Relaxed structures from a DFT study of these cases:
- (1-ethyl-1,4-cyclohexadiene)(ethylbenzene)ruthenium adsorbed on a full inhibitor layer of trimethoxy(propyl)silane (bound by Si(nPr)(OMe)3 → SiC6H15O3* + ½ H2; 1.9 per nm²) on bare Ru(0001)
- the reaction [C6H15O3Si]* + Ru(PhEt)(Et-chd) → [C6H15O3Si]Ru(PhEt)* + Et-chd (Ru(PhEt)(Et-chd) = (1-ethyl-1,4-cyclohexadiene)(ethylbenzene)ruthenium) at a full inhibitor layer of trimethoxy(propyl)silane (bound by Si(nPr)(OMe)3 → SiC6H15O3* + ½ H2; 1.9 per nm²) on bare Ru(0001)
- the reaction Ru(PhEt)(Et-chd) → Ru(PhEt)* + Et-chd* (Ru(PhEt)(Et-chd) = (1-ethyl-1,4-cyclohexadiene)(ethylbenzene)ruthenium) at a full inhibitor layer of trimethoxy(propyl)silane (bound by Si(nPr)(OMe)3 → SiC6H15O3* + ½ H2; 1.9 per nm²) on bare Ru(0001)
- (1-ethyl-1,4-cyclohexadiene)(ethylbenzene)ruthenium adsorbed on a full inhibitor layer of trimethoxy(propyl)silane (bound by Si(nPr)(OMe)3 → SiC6H15O3* + ½ H2; 1.9 per nm²), less one molecule per cell, on bare Ru(0001)
- the reaction [C6H15O3Si]* + Ru(PhEt)(Et-chd) → [C6H15O3Si]Ru(PhEt)* + Et-chd (Ru(PhEt)(Et-chd) = (1-ethyl-1,4-cyclohexadiene)(ethylbenzene)ruthenium) at a full inhibitor layer of trimethoxy(propyl)silane (bound by Si(nPr)(OMe)3 → SiC6H15O3* + ½ H2; 1.9 per nm²), less one molecule per cell, on bare Ru(0001)
- the reaction Ru(PhEt)(Et-chd) → Ru(PhEt)* + Et-chd* (Ru(PhEt)(Et-chd) = (1-ethyl-1,4-cyclohexadiene)(ethylbenzene)ruthenium) at a full inhibitor layer of trimethoxy(propyl)silane (bound by Si(nPr)(OMe)3 → SiC6H15O3* + ½ H2; 1.9 per nm²), less one molecule per cell, on bare Ru(0001)

They can include metastable forms and reference structures, such as a clean host or a free molecule. Learned potentials proposed many of the starting structures, and made any amorphous part.

A slab (C34H67O9Ru101Si3), relaxed in r2SCAN+rVV10 with the first 50 atoms held:
214
Lattice="13.485 0 0 -6.7425 11.6784 0 0 0 30" pbc="T T F"
Ru 0 1.557 6
Ru 2.697 1.557 6
Ru 5.394 1.557 6
Ru 8.091 1.557 6
Ru 10.788 1.557 6
Ru -1.349 3.893 6
Ru 1.348 3.893 6
Ru 4.045 3.893 6
Ru 6.742 3.893 6
Ru 9.439 3.893 6
Ru -2.697 6.229 6
Ru 0 6.229 6
Ru 2.697 6.229 6
Ru 5.394 6.229 6
Ru 8.091 6.229 6
Ru -4.046 8.564 6
Ru -1.349 8.564 6
Ru 1.348 8.564 6
Ru 4.045 8.564 6
Ru 6.742 8.564 6
Ru -5.394 10.9 6
Ru -2.697 10.9 6
Ru 0 10.9 6
Ru 2.697 10.9 6
Ru 5.394 10.9 6
Ru 1.348 0.779 8.126
Ru 4.045 0.779 8.126
Ru 6.742 0.779 8.126
Ru 9.439 0.779 8.126
Ru 12.136 0.779 8.126
Ru 0 3.114 8.126
Ru 2.697 3.114 8.126
Ru 5.394 3.114 8.126
Ru 8.091 3.114 8.126
Ru 10.788 3.114 8.126
Ru -1.349 5.45 8.126
Ru 1.348 5.45 8.126
Ru 4.045 5.45 8.126
Ru 6.742 5.45 8.126
Ru 9.439 5.45 8.126
Ru -2.697 7.786 8.126
Ru 0 7.786 8.126
Ru 2.697 7.786 8.126
Ru 5.394 7.786 8.126
Ru 8.091 7.786 8.126
Ru -4.046 10.121 8.126
Ru -1.349 10.121 8.126
Ru 1.348 10.121 8.126
Ru 4.045 10.121 8.126
Ru 6.742 10.121 8.126
Ru -0.001 1.552 10.248
Ru 2.691 1.558 10.245
Ru 5.4 1.554 10.249
Ru -1.348 3.893 10.248
Ru 4.044 3.893 10.249
Ru -2.695 6.225 10.242
Ru 5.39 6.228 10.243
Ru -1.347 8.571 10.245
Ru -2.694 10.9 10.249
Ru 5.391 10.905 10.25
Ru 8.089 1.554 10.257
Ru 10.788 1.558 10.254
Ru 1.345 3.898 10.262
Ru 6.739 3.893 10.258
Ru 9.441 3.897 10.253
Ru -0.001 6.225 10.253
Ru 2.695 6.228 10.258
Ru 8.09 6.241 10.257
Ru -4.055 8.568 10.27
Ru 1.347 8.56 10.257
Ru 4.043 8.563 10.251
Ru 6.75 8.563 10.257
Ru -5.391 10.895 10.268
Ru 0.004 10.906 10.254
Ru 2.691 10.9 10.265
Ru 1.355 0.793 12.279
Ru 4.018 0.802 12.278
Ru 9.471 0.796 12.347
Ru 12.134 0.777 12.269
Ru -0.008 3.083 12.334
Ru 2.722 3.091 12.279
Ru 5.36 3.128 12.307
Ru 8.107 3.143 12.288
Ru 10.768 3.12 12.278
Ru 4.06 5.45 12.291
Ru 6.733 5.425 12.3
Ru 9.426 5.424 12.284
Ru 1.376 5.463 12.344
Ru -2.684 7.794 12.284
Ru -0.004 7.801 12.276
Ru 2.728 7.784 12.288
Ru 5.349 7.781 12.284
Ru -4.017 10.141 12.348
Ru -1.346 10.107 12.273
Ru 1.346 10.083 12.345
Ru 4.053 10.11 12.276
Ru 6.702 10.136 12.341
Ru 6.721 0.803 12.354
Ru -1.379 5.467 12.353
Ru 8.079 7.758 12.373
H -2.442 7.607 14.432
C 6.513 0.792 14.519
C -1.533 5.63 14.519
H 6.769 5.787 14.524
O 9.456 0.74 14.629
H 5.404 2.677 14.558
O -0.111 3.116 14.608
O 1.328 5.439 14.644
C 8.008 7.571 14.56
O 1.34 10.118 14.623
O 6.694 10.142 14.625
H 5.726 0.038 14.66
H 7.89 3.246 14.697
H 5.856 7.276 14.671
H -0.707 7.631 14.682
O -4.103 10.11 14.651
H 3.364 0.36 14.765
H -2.454 5.094 14.796
H 4.731 10.694 14.773
H 0.295 1.133 14.936
H 8.921 7.039 14.863
H 2.9 8.78 14.861
H 1.711 2.197 15.016
H 3.124 4.44 14.959
C 6.781 6.785 15.022
C -1.617 7.082 14.977
Si 8.04 0.029 15.125
H 11.365 1.334 15.063
Si -0.09 4.712 15.111
H 3.166 6.201 15.131
C 6.11 2.102 15.202
H 10.148 2.618 15.153
Si 8.025 9.287 15.15
C 0.654 2.106 15.286
C 2.576 5.306 15.348
C 10.347 1.566 15.382
H 1.296 8.196 15.354
C 1.964 9.06 15.362
C 5.496 10.238 15.408
C -3.542 11.179 15.427
C 7.268 3.009 15.578
H 5.156 9.247 15.721
H -2.585 10.851 15.84
H 6.918 3.962 15.975
H 5.521 1.888 16.106
H -4.219 11.466 16.235
H 7.914 2.547 16.329
H 5.684 10.857 16.288
H 10.218 1.371 16.449
H 0.531 2.198 16.368
H 2.396 5.196 16.418
H 2.165 9.382 16.386
C 6.665 6.541 16.526
C -1.876 7.313 16.465
H -2.018 8.377 16.674
H 2.931 2.858 16.829
O 0.095 4.622 16.755
H 5.796 5.918 16.758
H -2.776 6.781 16.786
O 7.888 9.577 16.772
O 1.488 11.665 16.768
H 7.554 6.032 16.911
H -1.039 6.954 17.069
H 6.557 7.485 17.066
H -1.93 4.483 17.247
H 5.094 3.965 17.32
H 0.06 10.236 17.305
H 3.662 7.109 17.44
H 6.321 0.253 17.56
C -0.944 4.16 17.599
C 0.42 11.23 17.598
H 3.631 1.504 17.729
H -0.942 3.066 17.664
H -4.511 8.036 17.66
C 3.372 2.579 17.785
C -4.757 9.093 17.799
H -3.824 9.666 17.847
H 1.314 6.46 18.041
C 4.533 3.489 18.118
H 7.507 2.334 18.543
C 3.406 6.846 18.459
H -0.781 4.564 18.601
H 0.786 11.179 18.624
H 1.383 2.996 18.782
C 2.093 6.484 18.794
H -5.279 9.209 18.75
C 2.456 2.948 18.932
H 6.75 4.681 19.034
H 5.448 6.977 19.172
C 5.094 3.391 19.417
C 4.421 6.77 19.446
Ru 3.439 4.788 19.457
C 7.512 2.728 19.561
C 6.492 3.86 19.711
H 8.524 3.072 19.786
H 4.603 1.313 20.033
C 1.803 6.085 20.131
H 7.282 1.902 20.239
C 3.008 2.841 20.235
C 4.442 2.367 20.33
H 0.8 5.759 20.383
H 6.542 4.259 20.731
C 4.105 6.467 20.801
H 2.359 2.792 21.105
C 2.785 6.133 21.162
H 4.822 2.479 21.349
H 4.893 6.462 21.542
H 1.547 5.091 22.522
C 2.394 5.781 22.572
H 3.934 4.302 22.91
H 2.016 6.687 23.062
C 3.502 5.167 23.418
H 4.305 5.878 23.617
H 3.11 4.841 24.382

A slab (C34H67O9Ru101Si3), relaxed in r2SCAN+rVV10 with the first 50 atoms held:
214
Lattice="13.485 0 0 -6.7425 11.6784 0 0 0 30" pbc="T T F"
Ru 0 1.557 6
Ru 2.697 1.557 6
Ru 5.394 1.557 6
Ru 8.091 1.557 6
Ru 10.788 1.557 6
Ru -1.349 3.893 6
Ru 1.348 3.893 6
Ru 4.045 3.893 6
Ru 6.742 3.893 6
Ru 9.439 3.893 6
Ru -2.697 6.229 6
Ru 0 6.229 6
Ru 2.697 6.229 6
Ru 5.394 6.229 6
Ru 8.091 6.229 6
Ru -4.046 8.564 6
Ru -1.349 8.564 6
Ru 1.348 8.564 6
Ru 4.045 8.564 6
Ru 6.742 8.564 6
Ru -5.394 10.9 6
Ru -2.697 10.9 6
Ru 0 10.9 6
Ru 2.697 10.9 6
Ru 5.394 10.9 6
Ru 1.348 0.779 8.126
Ru 4.045 0.779 8.126
Ru 6.742 0.779 8.126
Ru 9.439 0.779 8.126
Ru 12.136 0.779 8.126
Ru 0 3.114 8.126
Ru 2.697 3.114 8.126
Ru 5.394 3.114 8.126
Ru 8.091 3.114 8.126
Ru 10.788 3.114 8.126
Ru -1.349 5.45 8.126
Ru 1.348 5.45 8.126
Ru 4.045 5.45 8.126
Ru 6.742 5.45 8.126
Ru 9.439 5.45 8.126
Ru -2.697 7.786 8.126
Ru 0 7.786 8.126
Ru 2.697 7.786 8.126
Ru 5.394 7.786 8.126
Ru 8.091 7.786 8.126
Ru -4.046 10.121 8.126
Ru -1.349 10.121 8.126
Ru 1.348 10.121 8.126
Ru 4.045 10.121 8.126
Ru 6.742 10.121 8.126
Ru 0.002 1.553 10.234
Ru 10.784 1.554 10.248
Ru -1.349 3.899 10.25
Ru 1.346 3.89 10.244
Ru 6.738 3.888 10.248
Ru -2.696 6.228 10.237
Ru 8.101 6.228 10.244
Ru -4.05 8.564 10.248
Ru -1.352 8.568 10.241
Ru 1.349 8.563 10.244
Ru 4.044 8.559 10.242
Ru 6.741 8.574 10.238
Ru -5.395 10.898 10.249
Ru 5.403 10.903 10.241
Ru 2.698 1.556 10.254
Ru 5.407 1.551 10.255
Ru 8.086 1.557 10.27
Ru 4.04 3.889 10.261
Ru 9.444 3.903 10.254
Ru -0.005 6.222 10.256
Ru 2.698 6.224 10.254
Ru 5.381 6.232 10.276
Ru -2.697 10.892 10.258
Ru -0.005 10.905 10.266
Ru 2.685 10.903 10.274
Ru 1.338 0.756 12.297
Ru 4.023 0.792 12.282
Ru 9.442 0.776 12.286
Ru 12.166 0.785 12.271
Ru -0.063 3.054 12.35
Ru 5.355 3.11 12.303
Ru 8.104 3.132 12.307
Ru 10.828 3.084 12.333
Ru 4.035 5.449 12.32
Ru 6.709 5.449 12.285
Ru -1.355 5.476 12.316
Ru 2.696 7.748 12.285
Ru -2.685 7.773 12.283
Ru -0.012 7.756 12.279
Ru 5.407 7.796 12.317
Ru 8.121 7.766 12.262
Ru -4.062 10.109 12.345
Ru -1.375 10.088 12.287
Ru 1.32 10.11 12.338
Ru 4.037 10.138 12.294
Ru 6.731 0.778 12.406
Ru 2.795 3.045 12.375
Ru 9.4 5.419 12.351
Ru 1.343 5.568 12.353
Ru 6.695 10.103 12.356
Ru 1.318 3.818 14.114
H 8.317 3.706 14.304
C 8.702 4.778 14.303
H 6.634 5.525 14.323
H 6.057 8.194 14.344
C 6.198 9.315 14.319
H 4.058 9.995 14.3
H 5.402 0.195 14.578
C 6.377 0.72 14.579
H 10.812 1.02 14.584
O 10.89 3.068 14.623
O -4.383 9.864 14.636
O 1.198 9.997 14.568
H 2.308 8.266 14.671
H 5.22 2.523 14.812
H 7.878 6.71 14.76
H -3.149 7.308 14.847
H 2.015 1.344 14.888
C 7.603 5.659 14.887
H 0.563 8.064 14.907
H -2.35 9.799 14.875
H -0.392 2.016 14.994
H 6.932 2.766 15.037
C 4.958 9.936 14.981
H 3.038 5.466 15.078
C 1.419 8.707 15.134
H 9.344 1.793 15.212
C 10.435 1.837 15.207
Si 10.239 4.471 15.249
H 0.669 5.9 15.214
H 5.163 10.977 15.238
C 6.122 2.072 15.264
O -2.04 5.584 15.274
H -1.458 7.548 15.315
Si 7.644 9.651 15.421
C -3.223 10.144 15.433
C -2.349 6.952 15.517
H -3.144 11.219 15.609
Si 0.585 11.185 15.567
C 1.654 1.964 15.704
C 0.303 2.36 15.752
H 4.149 8.154 15.88
C 2.581 5.654 16.054
C 1.271 5.893 16.13
H 10.817 1.742 16.224
H 1.578 8.771 16.213
C 4.477 9.148 16.193
C 7.22 5.44 16.349
O -5.986 11.015 16.305
H -3.267 9.618 16.39
O 1.929 11.567 16.435
O 7.832 8.411 16.495
H 6.997 4.395 16.558
H 6.349 6.05 16.595
H -2.657 7.101 16.559
O -0.487 10.459 16.594
H 3.644 9.649 16.692
H 3.491 1.798 16.783
C 5.95 2.023 16.789
C 2.469 2.15 16.823
O 9.897 4.08 16.817
C -0.172 2.968 16.924
H 5.286 9.008 16.912
H -1.208 3.278 16.973
H 8.032 5.751 17.007
H 4.345 6.345 16.997
H 5.367 1.154 17.102
H 12.523 0.046 17.209
H 5.448 2.92 17.161
C 3.492 5.698 17.233
H 0.03 7.205 17.24
H 6.918 1.97 17.29
H 3.951 4.709 17.389
C 0.585 6.27 17.399
C 6.743 11.272 17.468
H 9.051 1.526 17.639
H -0.193 5.533 17.633
C 8.86 0.451 17.715
H -4.211 7.797 17.832
C 8.395 8.448 17.789
H -2.259 5.285 17.872
C -0.321 9.899 17.875
C 1.979 2.689 18.007
C 0.643 3.118 18.032
C 10.356 4.638 18.024
H -0.976 9.027 17.966
H 6.552 10.364 18.049
H 0.557 0.303 18.085
H -4.787 9.457 18.085
H 0.709 9.575 18.069
H 2.99 11.652 18.172
H 7.998 0.298 18.37
H 9.559 5.223 18.497
C 2.835 6.17 18.497
H 7.663 8.077 18.513
C 1.525 6.423 18.55
H -0.609 10.622 18.646
H 10.641 3.834 18.71
H 5.434 7.265 18.673
H 0.234 3.551 18.937
H 3.7 3.429 19.03
C 2.873 2.736 19.222
H 3.349 1.754 19.328
H 4.265 8.431 19.291
H 1.096 6.766 19.491
C 4.759 7.48 19.504
C 3.729 6.363 19.689
H 4.264 5.428 19.896
H 5.366 7.601 20.403
C 2.199 3.117 20.532
H 1.786 4.126 20.485
H 3.114 6.575 20.568
H 1.386 2.429 20.776
H 2.919 3.089 21.352

A slab (C18H45O9Ru100Si3), relaxed in r2SCAN+rVV10 with the first 50 atoms held:
175
Lattice="13.485 0 0 -6.7425 11.6784 0 0 0 27.5" pbc="T T F"
Ru 0 1.557 6
Ru 2.697 1.557 6
Ru 5.394 1.557 6
Ru 8.091 1.557 6
Ru 10.788 1.557 6
Ru -1.349 3.893 6
Ru 1.348 3.893 6
Ru 4.045 3.893 6
Ru 6.742 3.893 6
Ru 9.439 3.893 6
Ru -2.697 6.229 6
Ru 0 6.229 6
Ru 2.697 6.229 6
Ru 5.394 6.229 6
Ru 8.091 6.229 6
Ru -4.046 8.564 6
Ru -1.349 8.564 6
Ru 1.348 8.564 6
Ru 4.045 8.564 6
Ru 6.742 8.564 6
Ru -5.394 10.9 6
Ru -2.697 10.9 6
Ru 0 10.9 6
Ru 2.697 10.9 6
Ru 5.394 10.9 6
Ru 1.348 0.779 8.126
Ru 4.045 0.779 8.126
Ru 6.742 0.779 8.126
Ru 9.439 0.779 8.126
Ru 12.136 0.779 8.126
Ru 0 3.114 8.126
Ru 2.697 3.114 8.126
Ru 5.394 3.114 8.126
Ru 8.091 3.114 8.126
Ru 10.788 3.114 8.126
Ru -1.349 5.45 8.126
Ru 1.348 5.45 8.126
Ru 4.045 5.45 8.126
Ru 6.742 5.45 8.126
Ru 9.439 5.45 8.126
Ru -2.697 7.786 8.126
Ru 0 7.786 8.126
Ru 2.697 7.786 8.126
Ru 5.394 7.786 8.126
Ru 8.091 7.786 8.126
Ru -4.046 10.121 8.126
Ru -1.349 10.121 8.126
Ru 1.348 10.121 8.126
Ru 4.045 10.121 8.126
Ru 6.742 10.121 8.126
Ru -0.001 1.553 10.25
Ru 2.69 1.558 10.245
Ru 5.4 1.555 10.249
Ru 4.043 3.894 10.248
Ru -2.695 6.225 10.242
Ru 5.39 6.228 10.242
Ru -1.348 8.571 10.245
Ru -2.694 10.9 10.249
Ru 5.391 10.905 10.25
Ru 8.089 1.554 10.256
Ru 10.789 1.558 10.254
Ru -1.347 3.893 10.25
Ru 1.346 3.898 10.263
Ru 6.74 3.891 10.259
Ru 9.441 3.897 10.253
Ru -0.002 6.223 10.254
Ru 2.696 6.228 10.256
Ru 8.09 6.241 10.256
Ru -4.056 8.567 10.268
Ru 1.347 8.56 10.257
Ru 4.043 8.564 10.25
Ru 6.749 8.563 10.257
Ru -5.391 10.895 10.268
Ru 0.003 10.907 10.254
Ru 2.691 10.9 10.264
Ru 1.355 0.793 12.281
Ru 4.017 0.8 12.277
Ru 9.47 0.796 12.345
Ru 12.136 0.777 12.269
Ru -0.003 3.085 12.337
Ru 2.723 3.093 12.282
Ru 5.36 3.127 12.305
Ru 8.106 3.143 12.288
Ru 10.768 3.121 12.28
Ru 4.059 5.449 12.29
Ru 6.733 5.422 12.3
Ru 9.425 5.421 12.285
Ru 1.381 5.463 12.344
Ru -2.687 7.793 12.283
Ru -0.005 7.801 12.276
Ru 2.729 7.785 12.284
Ru 5.348 7.782 12.283
Ru -4.018 10.137 12.347
Ru -1.347 10.109 12.272
Ru 1.348 10.085 12.343
Ru 4.054 10.11 12.275
Ru 6.703 10.137 12.341
Ru 6.72 0.805 12.357
Ru -1.379 5.465 12.355
Ru 8.075 7.753 12.372
C 6.492 0.77 14.524
C -1.509 5.642 14.523
H 6.728 5.773 14.505
H -2.433 7.61 14.457
O 9.453 0.737 14.618
H 5.337 2.621 14.571
O -0.081 3.135 14.619
O 1.342 5.479 14.648
C 7.987 7.543 14.557
H -0.684 7.648 14.604
O -4.098 10.069 14.643
O 1.339 10.121 14.605
O 6.707 10.137 14.623
H -1.014 11.666 14.631
H 5.832 7.275 14.662
H 3.365 0.316 14.79
H 7.788 3.257 14.812
H -2.427 5.116 14.825
H 4.767 10.76 14.787
H 0.417 1.164 14.86
H 8.895 7.002 14.86
H 2.949 8.863 14.945
H 11.336 1.41 15.047
H 3.212 6.233 14.992
C 6.75 6.768 15.011
C -1.575 7.101 14.961
Si 8.034 0.029 15.118
H 10.068 2.644 15.138
Si -0.063 4.732 15.123
Si 8.021 9.258 15.143
C 6.032 2.051 15.227
H 1.742 2.297 15.198
H 3.079 4.481 15.22
H 1.341 8.159 15.202
C 0.668 2.126 15.318
C 1.947 9.055 15.344
C 10.31 1.601 15.368
C 2.574 5.438 15.387
C 5.532 10.308 15.426
C -3.505 11.112 15.427
C 7.149 2.983 15.666
H 5.171 9.345 15.795
H -2.528 10.771 15.776
H 5.417 1.796 16.106
H 6.748 3.911 16.072
H 5.761 10.962 16.269
H -4.142 11.361 16.279
H 10.19 1.401 16.435
H 0.399 2.126 16.377
H 7.782 2.523 16.431
H 2.368 5.587 16.448
H 2.003 9.319 16.402
C 6.621 6.505 16.513
C -1.73 7.359 16.459
H 5.748 5.881 16.724
H -1.864 8.426 16.66
O 0.142 4.632 16.762
O 7.901 9.535 16.769
O 1.505 11.67 16.756
H 7.505 5.985 16.894
H -2.601 6.827 16.853
H -0.848 7.015 17.006
H -1.533 3.408 17.054
H 6.511 7.438 17.069
H -0.518 11.306 17.136
H -4.529 7.904 17.521
C -0.876 4.102 17.594
C 0.446 11.386 17.652
C -4.767 8.944 17.759
H -3.828 9.497 17.872
H -1.493 4.906 18.002
H 0.64 10.444 18.172
H 7.116 0.508 18.393
H -0.409 3.562 18.42
H 8.182 8.97 18.71

A slab (C26H55O9Ru101Si3), relaxed in r2SCAN+rVV10 with the first 50 atoms held:
194
Lattice="13.485 0 0 -6.7425 11.6784 0 0 0 30" pbc="T T F"
Ru 0 1.557 6
Ru 2.697 1.557 6
Ru 5.394 1.557 6
Ru 8.091 1.557 6
Ru 10.788 1.557 6
Ru -1.349 3.893 6
Ru 1.348 3.893 6
Ru 4.045 3.893 6
Ru 6.742 3.893 6
Ru 9.439 3.893 6
Ru -2.697 6.229 6
Ru 0 6.229 6
Ru 2.697 6.229 6
Ru 5.394 6.229 6
Ru 8.091 6.229 6
Ru -4.046 8.564 6
Ru -1.349 8.564 6
Ru 1.348 8.564 6
Ru 4.045 8.564 6
Ru 6.742 8.564 6
Ru -5.394 10.9 6
Ru -2.697 10.9 6
Ru 0 10.9 6
Ru 2.697 10.9 6
Ru 5.394 10.9 6
Ru 1.348 0.779 8.126
Ru 4.045 0.779 8.126
Ru 6.742 0.779 8.126
Ru 9.439 0.779 8.126
Ru 12.136 0.779 8.126
Ru 0 3.114 8.126
Ru 2.697 3.114 8.126
Ru 5.394 3.114 8.126
Ru 8.091 3.114 8.126
Ru 10.788 3.114 8.126
Ru -1.349 5.45 8.126
Ru 1.348 5.45 8.126
Ru 4.045 5.45 8.126
Ru 6.742 5.45 8.126
Ru 9.439 5.45 8.126
Ru -2.697 7.786 8.126
Ru 0 7.786 8.126
Ru 2.697 7.786 8.126
Ru 5.394 7.786 8.126
Ru 8.091 7.786 8.126
Ru -4.046 10.121 8.126
Ru -1.349 10.121 8.126
Ru 1.348 10.121 8.126
Ru 4.045 10.121 8.126
Ru 6.742 10.121 8.126
Ru -0.002 1.552 10.248
Ru 2.691 1.558 10.245
Ru 5.4 1.554 10.247
Ru 4.044 3.894 10.248
Ru -2.694 6.225 10.243
Ru 5.391 6.228 10.242
Ru -1.349 8.569 10.246
Ru 4.042 8.564 10.25
Ru -2.694 10.9 10.249
Ru 5.389 10.906 10.248
Ru 8.09 1.556 10.254
Ru 10.788 1.557 10.255
Ru -1.347 3.894 10.252
Ru 1.346 3.898 10.262
Ru 6.74 3.892 10.259
Ru 9.441 3.897 10.254
Ru -0.002 6.222 10.258
Ru 2.696 6.228 10.257
Ru 8.09 6.241 10.257
Ru -4.055 8.567 10.266
Ru 1.346 8.56 10.26
Ru 6.749 8.563 10.255
Ru -5.39 10.895 10.267
Ru 0.005 10.907 10.253
Ru 2.691 10.9 10.266
Ru 1.355 0.792 12.28
Ru 4.015 0.799 12.275
Ru 6.716 0.803 12.348
Ru 9.467 0.798 12.349
Ru 12.132 0.776 12.27
Ru -0.002 3.084 12.334
Ru 2.723 3.092 12.279
Ru 5.361 3.126 12.307
Ru 8.108 3.143 12.288
Ru 10.768 3.121 12.281
Ru 4.061 5.45 12.289
Ru 6.734 5.423 12.301
Ru 9.427 5.422 12.287
Ru 1.386 5.461 12.347
Ru -2.689 7.794 12.282
Ru -0.008 7.798 12.281
Ru 2.73 7.786 12.286
Ru 5.348 7.783 12.283
Ru -4.012 10.137 12.346
Ru -1.348 10.107 12.271
Ru 1.349 10.086 12.346
Ru 4.054 10.111 12.276
Ru 6.706 10.138 12.333
Ru -1.377 5.465 12.363
Ru 8.077 7.75 12.372
C 6.45 0.768 14.503
H 5.326 2.647 14.495
C -1.46 5.641 14.536
H 6.709 5.767 14.506
H -2.338 7.63 14.536
O 9.421 0.744 14.63
O -0.057 3.113 14.603
O 1.372 5.454 14.646
C 7.993 7.516 14.55
H -0.584 7.628 14.554
O 1.313 10.124 14.615
O 6.718 10.137 14.594
H -1.051 11.659 14.627
H 5.836 7.281 14.686
O -4.067 10.06 14.691
H 3.313 0.338 14.795
H 0.54 1.163 14.769
H 7.771 3.238 14.838
H 4.781 10.769 14.765
H -2.39 5.147 14.854
H 8.904 6.984 14.861
H 2.986 8.933 14.918
H 11.294 1.468 15.017
H 3.213 6.275 15.004
C 6.751 6.758 15.021
C -1.462 7.102 14.979
Si 7.994 0.038 15.109
Si -0.028 4.703 15.128
Si 8.03 9.242 15.075
C 5.984 2.06 15.18
H 3.144 4.516 15.212
C 0.706 2.109 15.296
H 1.774 2.345 15.259
H 9.985 2.637 15.262
H 1.416 8.175 15.252
C 10.279 1.592 15.401
C 2.605 5.452 15.387
C 1.993 9.095 15.353
C 5.582 10.407 15.421
C -3.585 11.168 15.47
C 7.096 2.974 15.667
H 5.188 9.471 15.912
H -2.633 10.883 15.926
H 5.318 1.824 16.025
H 6.693 3.908 16.056
H 5.823 11.315 16.111
H -4.305 11.441 16.246
H 0.367 2.021 16.331
H 2.392 5.582 16.449
H 2.087 9.381 16.402
H 10.225 1.311 16.455
H 7.689 2.504 16.457
C 6.635 6.486 16.522
C -1.478 7.365 16.485
O 8.176 0.013 16.75
H 5.773 5.846 16.732
H -1.527 8.439 16.688
O 7.877 9.481 16.748
O 0.192 4.576 16.759
H 7.53 5.98 16.897
H -2.342 6.885 16.954
H -0.576 6.973 16.963
H -1.485 3.354 17.055
H 6.493 7.412 17.088
H -3.673 8.807 17.086
H -0.04 10.335 17.338
H 6.31 0.374 17.592
C -0.808 4.022 17.6
C -4.614 8.941 17.623
Ru 6.005 10.235 17.595
C 0.375 11.313 17.613
H 3.233 10.912 17.868
H 8.542 7.978 18.016
H -1.404 4.818 18.055
H -0.322 3.448 18.391
H -4.47 9.644 18.443
C 4.04 10.484 18.453
H 0.77 11.248 18.628
H 11.645 0.796 18.896
H 2.873 8.677 19.016
C 5.005 11.4 18.994
C 3.842 9.169 19.052
C 4.924 8.58 19.615
C 6.162 9.364 19.556
C 6.149 10.802 19.6
H 5.723 6.622 19.793
H 7.074 8.868 19.883
H 3.984 6.72 20.032
H -6.526 11.386 20.021
C 4.928 7.227 20.249
C 5.155 7.283 21.762
H 6.095 7.785 21.998
H 5.191 6.281 22.192
H 4.353 7.839 22.25
